Relaxed crystal structures

CdZnS2 (I-42d), relaxed in r2SCAN+rVV10:
{"group": "I-42d", "cell": {"a": 5.639, "c": 11.059}, "sites": [["Cd", "4a", 0, 0, 0], ["Zn", "4b", 0, 0, 0.5], ["S", "8d", 0.2805, 0.25, 0.125]]}

HgZnS2 (I-42d), relaxed in r2SCAN+rVV10:
{"group": "I-42d", "cell": {"a": 5.66, "c": 11.077}, "sites": [["Hg", "4a", 0, 0, 0], ["Zn", "4b", 0, 0, 0.5], ["S", "8d", 0.2844, 0.25, 0.125]]}

Zn3GaAsS3 (Pmm2), relaxed in r2SCAN+rVV10:
{"group": "Pmm2", "cell": {"a": 3.864, "b": 7.717, "c": 5.417}, "sites": [["Ga", "1a", 0, 0, 0], ["Zn", "1b", 0, 0.5, 0.0206], ["Zn", "2h", 0.5, 0.2527, 0.5061], ["As", "1c", 0.5, 0, 0.2534], ["S", "1d", 0.5, 0.5, 0.2621], ["S", "2g", 0, 0.255, 0.7584]]}

Cd2ZnBeS4 (I-4), relaxed in r2SCAN+rVV10:
{"group": "I-4", "cell": {"a": 5.538, "c": 10.624}, "sites": [["Cd", "2a", 0, 0, 0], ["Be", "2b", 0, 0, 0.5], ["Cd", "2c", 0, 0.5, 0.25], ["Zn", "2d", 0, 0.5, 0.75], ["S", "8g", 0.297, 0.2664, 0.1178]]}

HgCdZn2S4 (I-42m), relaxed in r2SCAN+rVV10:
{"group": "I-42m", "cell": {"a": 5.567, "c": 11.425}, "sites": [["Hg", "2a", 0, 0, 0], ["Cd", "2b", 0, 0, 0.5], ["Zn", "4d", 0, 0.5, 0.25], ["S", "8i", 0.2518, 0.2518, 0.139]]}

Cd4ZnS5 (I-4), relaxed in r2SCAN+rVV10:
{"group": "I-4", "cell": {"a": 9.082, "c": 5.758}, "sites": [["Zn", "2a", 0, 0, 0], ["Cd", "8g", 0.3984, 0.2048, -0.0004], ["S", "2c", 0, 0.5, 0.25], ["S", "8g", 0.1895, 0.0922, 0.2318]]}

Cd3ZnS4 (Pmn21), relaxed in r2SCAN+rVV10:
{"group": "Pmn2_1", "cell": {"a": 8.098, "b": 7.013, "c": 6.613}, "sites": [["Zn", "2a", 0, 0.8305, 0], ["Cd", "4b", 0.2486, 0.3309, 1.0019], ["Cd", "2a", 0, 0.1597, 0.4994], ["S", "4b", 0.2367, 0.6746, 0.885], ["S", "2a", 0, 0.1437, 0.8831], ["S", "2a", 0, 0.8273, 0.352]]}

Cd3ZnS4 (P63mc), relaxed in r2SCAN+rVV10:
{"group": "P6_3mc", "cell": {"a": 8.097, "c": 6.62}, "sites": [["Zn", "2b", "1/3", "2/3", 0], ["Cd", "6c", 0.831, 0.169, 0.0037], ["S", "2b", "1/3", "2/3", 0.3515], ["S", "6c", 0.8248, 0.1752, 0.3865]]}
